Relaxed structures from a DFT study of the Σ9 (110) twist grain boundary in fcc Rh

They can include metastable forms and reference structures, such as a clean host or a free molecule. Learned potentials proposed many of the starting structures, and made any amorphous part.

One form of the boundary (Rh170), relaxed in r2SCAN:
170
Lattice="8.0623 0 0.0003 0 11.4019 0.0043 -0.0008 5.0318 26.0413" pbc="T T T"
Rh 2.459 4.119 0.646
Rh 4.248 9.194 0.62
Rh 0.678 10.448 0.62
Rh 5.155 0.322 0.697
Rh 1.57 1.588 0.71
Rh 6.054 2.845 0.672
Rh 6.94 5.381 0.659
Rh 3.362 6.651 0.705
Rh 7.827 7.909 0.71
Rh 6.495 9.825 1.949
Rh 0.213 3.496 1.971
Rh 4.714 4.732 1.965
Rh 1.11 6.02 2.038
Rh 2.01 8.532 2.014
Rh 2.918 11.106 2.006
Rh 7.383 0.958 2.065
Rh 3.814 2.216 2.063
Rh 5.605 7.278 2.052
Rh 2.46 4.127 3.272
Rh 4.258 9.179 3.254
Rh 0.673 10.457 3.265
Rh 1.597 1.601 3.422
Rh 6.045 2.837 3.386
Rh 6.942 5.395 3.362
Rh 3.345 6.631 3.395
Rh 7.895 7.874 3.422
Rh 5.089 11.787 3.461
Rh 6.491 9.826 4.515
Rh 0.246 3.567 4.606
Rh 4.667 4.673 4.599
Rh 2.126 8.535 4.724
Rh 2.815 11.042 4.688
Rh 7.428 0.957 4.761
Rh 5.581 7.267 4.767
Rh 2.682 2.899 5.553
Rh 2.201 5.408 5.556
Rh 0.372 7.008 5.804
Rh 4.483 9.32 5.837
Rh 0.452 10.299 5.834
Rh 4.388 1.215 5.881
Rh 6.226 2.813 6.121
Rh 6.72 5.324 6.116
Rh 3.402 7.265 6.921
Rh 6.153 11.087 6.949
Rh 1.55 12.357 6.912
Rh 6.843 8.577 6.984
Rh 0.633 3.549 7.072
Rh 4.282 4.661 7.069
Rh 2.463 9.8 7.156
Rh 1.059 7.839 8.219
Rh 2.917 2.823 8.295
Rh 2.014 5.383 8.291
Rh 5.629 6.62 8.27
Rh 3.865 11.743 8.266
Rh 7.373 12.994 8.286
Rh 6.49 4.095 8.403
Rh 4.705 9.166 8.411
Rh 0.224 10.448 8.407
Rh 5.138 2.202 9.642
Rh 7.85 6.005 9.627
Rh 3.35 7.265 9.621
Rh 1.573 12.346 9.625
Rh 0.69 3.486 9.703
Rh 4.237 4.725 9.7
Rh 6.955 8.52 9.668
Rh 2.459 9.804 9.72
Rh 6.043 11.093 9.664
Rh 2.908 2.836 11.026
Rh 6.495 4.103 11.017
Rh 2.022 5.378 11.007
Rh 5.602 6.633 10.975
Rh 1.127 7.899 10.979
Rh 4.706 9.175 11.042
Rh 3.798 11.711 10.983
Rh 7.393 12.978 10.986
Rh 0.22 10.433 11.057
Rh 7.84 6.011 12.322
Rh 3.36 7.268 12.319
Rh 6.046 11.072 12.349
Rh 1.569 12.342 12.327
Rh 5.149 13.6 12.339
Rh 0.667 3.478 12.379
Rh 4.265 4.736 12.371
Rh 6.94 8.536 12.355
Rh 2.464 9.8 12.383
Rh 2.914 2.844 13.7
Rh 6.493 4.102 13.713
Rh 2.017 5.371 13.69
Rh 5.598 6.643 13.657
Rh 1.122 7.907 13.684
Rh 4.702 9.176 13.72
Rh 0.223 10.433 13.717
Rh 3.798 11.708 13.668
Rh 7.396 12.965 13.66
Rh 7.843 6.011 14.982
Rh 3.356 7.269 14.998
Rh 6.04 11.066 15.032
Rh 1.568 12.341 15.022
Rh 5.155 13.608 15.013
Rh 0.67 3.465 15.053
Rh 4.265 4.732 15.057
Rh 6.936 8.545 15.061
Rh 2.461 9.81 15.064
Rh 5.603 6.64 16.32
Rh 3.825 11.718 16.339
Rh 7.373 12.958 16.337
Rh 6.489 4.097 16.414
Rh 2.019 5.351 16.376
Rh 1.107 7.923 16.372
Rh 4.713 9.179 16.418
Rh 0.212 10.439 16.412
Rh 2.924 14.241 16.397
Rh 7.839 5.996 17.632
Rh 3.357 7.278 17.629
Rh 1.572 12.348 17.637
Rh 6.048 11.061 17.748
Rh 5.146 13.621 17.745
Rh 0.689 3.45 17.754
Rh 4.197 4.7 17.773
Rh 7.003 8.604 17.821
Rh 2.434 9.823 17.769
Rh 5.599 6.644 18.884
Rh 3.78 11.783 18.971
Rh 7.43 12.894 18.967
Rh 6.513 4.087 19.127
Rh 1.91 5.357 19.091
Rh 1.22 7.866 19.055
Rh 4.66 9.179 19.118
Rh 1.342 11.119 19.923
Rh 1.836 13.63 19.918
Rh 7.611 6.144 20.206
Rh 3.58 7.123 20.202
Rh 7.691 9.436 20.235
Rh 3.674 15.229 20.159
Rh 5.861 11.036 20.484
Rh 5.38 13.544 20.487
Rh 5.936 7.909 21.315
Rh 2.481 9.177 21.272
Rh 0.634 15.487 21.278
Rh 5.247 5.402 21.351
Rh 3.396 11.77 21.44
Rh 7.817 12.877 21.434
Rh 1.571 6.617 21.525
Rh 2.973 4.657 22.578
Rh 0.167 8.569 22.617
Rh 4.717 9.813 22.644
Rh 6.466 14.842 22.618
Rh 1.12 11.049 22.678
Rh 2.017 13.606 22.653
Rh 7.389 5.987 22.774
Rh 3.804 7.265 22.786
Rh 5.603 12.316 22.767
Rh 5.144 5.338 24.033
Rh 6.053 7.911 24.025
Rh 2.457 9.166 23.987
Rh 6.952 10.423 24.001
Rh 4.249 14.227 23.977
Rh 0.679 15.486 23.974
Rh 1.568 6.618 24.091
Rh 3.348 11.711 24.075
Rh 7.849 12.948 24.068
Rh 0.235 8.534 25.329
Rh 4.7 9.793 25.334
Rh 6.493 14.856 25.329
Rh 2.907 16.122 25.342
Rh 7.385 5.996 25.42
Rh 3.815 7.249 25.419
Rh 1.122 11.063 25.381
Rh 5.603 12.324 25.393
Rh 2.008 13.599 25.368

One form of the boundary (Rh168), relaxed in r2SCAN:
168
Lattice="8.0623 0 -0.0015 0 11.4019 -0.0013 -3.624 5.0872 25.8746" pbc="T T T"
Rh 5.61 1.582 0.635
Rh 7.383 6.654 0.625
Rh 3.8 7.917 0.63
Rh 1.119 0.326 0.659
Rh 2.016 2.863 0.673
Rh 6.493 4.122 0.697
Rh 2.911 5.379 0.702
Rh 0.225 9.186 0.702
Rh 4.699 10.454 0.706
Rh -0.217 2.212 1.947
Rh 3.345 0.972 1.97
Rh 5.142 5.999 2.002
Rh 1.573 7.285 1.991
Rh 6.044 8.555 2
Rh 2.459 9.828 2.043
Rh 6.946 11.072 2.041
Rh 4.254 3.48 2.053
Rh 0.675 4.749 2.063
Rh 5.601 1.553 3.269
Rh 7.39 6.647 3.283
Rh 3.812 7.917 3.284
Rh 2.027 2.863 3.365
Rh 6.458 4.104 3.432
Rh 0.208 9.194 3.392
Rh 4.704 10.464 3.4
Rh 1.118 11.707 3.37
Rh 2.961 5.316 3.476
Rh 3.373 0.99 4.606
Rh -0.239 2.217 4.573
Rh 1.593 7.276 4.59
Rh 5.217 6.085 4.66
Rh 6.023 8.601 4.701
Rh 2.447 9.82 4.738
Rh 0.62 4.772 4.796
Rh 6.942 11.089 4.764
Rh 5.332 2.549 5.556
Rh 3.776 4.434 5.87
Rh -0.595 6.864 5.866
Rh 3.758 7.855 5.897
Rh 1.857 2.855 6.06
Rh 1.152 11.709 6.05
Rh 4.683 10.358 6.19
Rh 6.484 4.672 6.757
Rh 1.959 6.01 6.892
Rh 1.27 8.555 6.868
Rh -0.637 2.171 7.033
Rh -0.652 10.126 7.09
Rh 3.71 12.564 7.063
Rh 5.854 8.246 7.38
Rh 2.495 10.48 8.146
Rh 5.144 2.911 8.231
Rh 0.668 4.127 8.203
Rh 4.235 5.4 8.197
Rh -0.265 6.683 8.331
Rh 5.963 11.797 8.266
Rh 1.527 12.991 8.344
Rh 3.357 7.923 8.36
Rh 6.465 4.769 9.549
Rh 4.725 9.812 9.5
Rh 0.157 11.03 9.469
Rh -0.702 2.226 9.635
Rh 2.905 3.504 9.557
Rh 1.994 6.016 9.575
Rh 1.083 8.57 9.557
Rh 3.787 12.355 9.646
Rh 5.574 7.261 9.681
Rh 5.128 2.865 10.931
Rh 0.65 4.135 10.899
Rh 4.227 5.382 10.923
Rh -1.135 9.188 10.885
Rh 2.439 10.46 10.873
Rh 6.036 11.708 10.922
Rh 1.543 13.004 10.944
Rh -0.232 6.672 10.977
Rh 3.327 7.92 10.974
Rh 1.097 8.574 12.242
Rh 4.687 9.826 12.226
Rh 0.211 11.094 12.228
Rh 2.887 3.496 12.257
Rh -1.597 4.766 12.262
Rh 1.997 6.031 12.299
Rh 5.564 7.296 12.301
Rh 3.789 12.356 12.302
Rh -0.693 13.626 12.29
Rh 5.126 2.86 13.585
Rh 0.644 4.13 13.572
Rh 4.222 5.392 13.646
Rh -0.253 6.66 13.649
Rh 3.336 7.912 13.632
Rh -1.13 9.19 13.573
Rh 2.437 10.455 13.576
Rh 6.03 11.72 13.613
Rh 1.546 12.99 13.618
Rh 2.891 3.482 14.931
Rh 1.107 8.566 14.901
Rh 4.666 9.814 14.897
Rh -0.694 13.621 14.944
Rh -1.602 4.778 14.952
Rh 1.994 6.026 15.002
Rh 5.568 7.299 14.99
Rh 0.206 11.104 14.952
Rh 3.783 12.351 14.976
Rh 0.646 4.131 16.228
Rh -1.141 9.225 16.193
Rh 5.135 14.26 16.239
Rh 3.35 7.916 16.318
Rh 2.439 10.47 16.3
Rh -2.032 11.717 16.325
Rh 1.529 12.982 16.317
Rh 4.276 5.456 16.406
Rh -0.292 6.674 16.374
Rh 2.907 3.495 17.531
Rh 1.077 8.563 17.514
Rh 4.699 9.803 17.543
Rh -1.529 4.689 17.608
Rh -0.711 13.575 17.643
Rh 1.939 6.006 17.729
Rh 0.198 11.086 17.678
Rh 3.766 12.359 17.672
Rh -1.421 8.24 18.495
Rh 0.723 3.922 18.812
Rh 5.085 6.36 18.784
Rh 5.071 14.316 18.841
Rh 3.163 7.931 19.006
Rh 2.475 10.476 18.983
Rh -2.05 11.814 19.118
Rh -0.249 6.128 19.684
Rh 3.281 4.777 19.824
Rh 2.577 13.631 19.815
Rh 0.675 8.631 19.977
Rh 5.028 9.622 20.008
Rh 0.657 12.053 20.004
Rh -0.899 13.937 20.318
Rh -2.509 5.397 21.111
Rh 1.987 6.666 21.137
Rh 3.814 11.714 21.079
Rh -1.59 7.885 21.174
Rh -0.783 10.401 21.215
Rh 2.84 9.21 21.285
Rh 4.672 14.269 21.302
Rh 1.061 15.496 21.268
Rh 1.473 11.171 22.398
Rh -2.024 12.382 22.443
Rh 3.315 4.779 22.504
Rh -0.271 6.022 22.474
Rh 4.226 7.292 22.483
Rh 2.407 13.623 22.509
Rh 0.621 8.569 22.591
Rh -2.957 9.84 22.592
Rh -1.167 14.933 22.606
Rh -2.513 5.414 23.834
Rh 1.974 6.658 23.832
Rh 3.758 11.737 23.811
Rh 0.179 13.006 23.822
Rh -1.611 7.931 23.875
Rh 2.86 9.202 23.883
Rh -0.708 10.487 23.873
Rh 4.651 14.274 23.927
Rh 1.088 15.514 23.905
Rh -0.266 6.032 25.169
Rh 4.208 7.3 25.172
Rh 0.633 8.569 25.244
Rh -2.95 9.832 25.25
Rh 1.523 11.107 25.173
Rh -2.059 12.364 25.178
Rh 2.417 13.623 25.202
Rh -1.177 14.904 25.24
Rh 3.314 16.16 25.216

One form of the boundary (Rh168), relaxed in r2SCAN:
168
Lattice="8.0623 0 -0.0001 0 11.4019 0 -0.0035 5.0638 25.8802" pbc="T T T"
Rh 4.243 9.192 0.612
Rh 0.674 10.445 0.614
Rh 5.157 0.319 0.704
Rh 1.573 1.582 0.715
Rh 6.059 2.847 0.67
Rh 2.47 4.121 0.651
Rh 6.944 5.381 0.654
Rh 3.357 6.655 0.709
Rh 7.823 7.908 0.712
Rh 6.477 9.821 1.949
Rh 0.236 3.495 1.953
Rh 4.722 4.735 1.962
Rh 1.116 6.021 2.048
Rh 5.598 7.274 2.044
Rh 1.986 8.536 2.022
Rh 2.915 11.102 2.003
Rh 7.385 0.964 2.071
Rh 3.807 2.223 2.067
Rh 4.215 9.165 3.248
Rh 2.485 4.165 3.292
Rh 6.959 5.401 3.346
Rh 0.669 10.457 3.255
Rh 1.613 1.603 3.445
Rh 6.047 2.844 3.371
Rh 3.345 6.63 3.417
Rh 7.89 7.861 3.405
Rh 5.083 11.775 3.451
Rh 6.489 9.81 4.498
Rh 0.253 3.562 4.563
Rh 4.737 4.729 4.599
Rh 5.613 7.26 4.731
Rh 2.822 11.011 4.688
Rh 7.414 0.986 4.789
Rh 2.035 8.415 4.767
Rh 1.76 5.651 5.522
Rh 2.712 3.042 5.555
Rh 4.438 1.295 5.82
Rh 4.48 9.284 5.795
Rh 0.448 10.285 5.794
Rh 6.223 2.999 6.044
Rh 7.142 5.617 6.066
Rh 6.93 8.408 6.823
Rh 1.55 12.39 6.807
Rh 3.343 7.255 6.861
Rh 6.137 11.021 6.891
Rh 0.63 3.555 7.034
Rh 4.23 4.726 6.996
Rh 2.464 9.803 7.09
Rh 7.347 1.601 8.176
Rh 2.918 2.84 8.231
Rh 1.99 5.402 8.222
Rh 5.617 6.627 8.184
Rh 1.069 7.865 8.206
Rh 3.871 11.757 8.17
Rh 6.47 4.155 8.307
Rh 4.747 9.158 8.33
Rh 0.224 10.462 8.337
Rh 1.576 12.364 9.537
Rh 5.143 2.22 9.559
Rh 0.67 3.494 9.633
Rh 4.231 4.736 9.625
Rh 7.84 6.02 9.552
Rh 3.357 7.272 9.552
Rh 6.971 8.537 9.579
Rh 2.476 9.811 9.637
Rh 6.042 11.098 9.583
Rh 2.902 2.846 10.949
Rh 6.488 4.114 10.937
Rh 2.01 5.386 10.929
Rh 5.599 6.648 10.895
Rh 1.124 7.91 10.909
Rh 3.793 11.719 10.895
Rh 7.39 12.985 10.896
Rh 4.709 9.185 10.968
Rh 0.223 10.445 10.978
Rh 7.832 6.02 12.246
Rh 3.36 7.277 12.239
Rh 1.567 12.353 12.247
Rh 0.663 3.49 12.305
Rh 4.256 4.744 12.296
Rh 6.938 8.548 12.285
Rh 2.464 9.814 12.305
Rh 6.044 11.085 12.265
Rh 5.147 13.612 12.256
Rh 2.911 2.853 13.624
Rh 6.491 4.113 13.633
Rh 2.015 5.38 13.615
Rh 5.594 6.652 13.576
Rh 1.12 7.918 13.595
Rh 4.699 9.189 13.641
Rh 0.226 10.445 13.634
Rh 3.803 11.722 13.584
Rh 7.396 12.976 13.575
Rh 7.835 6.02 14.902
Rh 3.349 7.281 14.912
Rh 1.57 12.352 14.943
Rh 5.156 13.62 14.931
Rh 0.668 3.481 14.984
Rh 4.265 4.747 14.986
Rh 6.935 8.555 14.972
Rh 2.46 9.818 14.985
Rh 6.048 11.08 14.952
Rh 5.582 6.654 16.243
Rh 7.388 12.972 16.247
Rh 6.483 4.101 16.343
Rh 2.017 5.367 16.297
Rh 1.088 7.929 16.301
Rh 4.702 9.194 16.329
Rh 0.218 10.445 16.328
Rh 3.828 11.73 16.255
Rh 2.915 14.246 16.322
Rh 7.834 6.003 17.544
Rh 3.312 7.308 17.55
Rh 1.589 12.311 17.573
Rh 5.141 13.625 17.65
Rh 4.188 4.709 17.71
Rh 6.989 8.6 17.674
Rh 2.441 9.838 17.696
Rh 6.068 11.063 17.658
Rh 0.712 14.864 17.705
Rh 5.594 6.663 18.791
Rh 7.429 12.911 18.846
Rh 3.828 11.739 18.885
Rh 1.921 5.445 18.989
Rh 4.715 9.211 19.019
Rh 6.508 4.075 19.073
Rh 1.129 8.058 19.057
Rh 0.917 10.849 19.814
Rh 1.836 13.467 19.836
Rh 7.611 6.18 20.086
Rh 3.579 7.181 20.086
Rh 3.62 15.171 20.061
Rh 5.347 13.424 20.325
Rh 6.299 10.814 20.358
Rh 6.023 8.05 21.113
Rh 2.445 9.205 21.149
Rh 0.644 15.479 21.091
Rh 5.237 5.455 21.192
Rh 3.321 11.736 21.281
Rh 7.806 12.904 21.317
Rh 1.569 6.656 21.382
Rh 2.975 4.69 22.429
Rh 6.446 14.863 22.435
Rh 0.168 8.605 22.475
Rh 4.714 9.836 22.463
Rh 1.099 11.064 22.534
Rh 2.012 13.622 22.51
Rh 7.389 6.008 22.626
Rh 3.843 7.301 22.632
Rh 5.574 12.301 22.588
Rh 2.46 9.191 23.837
Rh 6.942 10.445 23.832
Rh 4.251 14.242 23.813
Rh 0.673 15.501 23.809
Rh 5.144 5.364 23.877
Rh 1.582 6.645 23.931
Rh 6.073 7.93 23.858
Rh 3.337 11.731 23.919
Rh 7.823 12.971 23.927
Rh 0.235 8.558 25.168
Rh 4.701 9.811 25.172
Rh 1.114 11.085 25.227
Rh 5.589 12.344 25.229
Rh 1.999 13.619 25.21
Rh 6.485 14.883 25.166
Rh 2.901 16.146 25.176
Rh 7.385 6.02 25.266
Rh 3.815 7.273 25.269
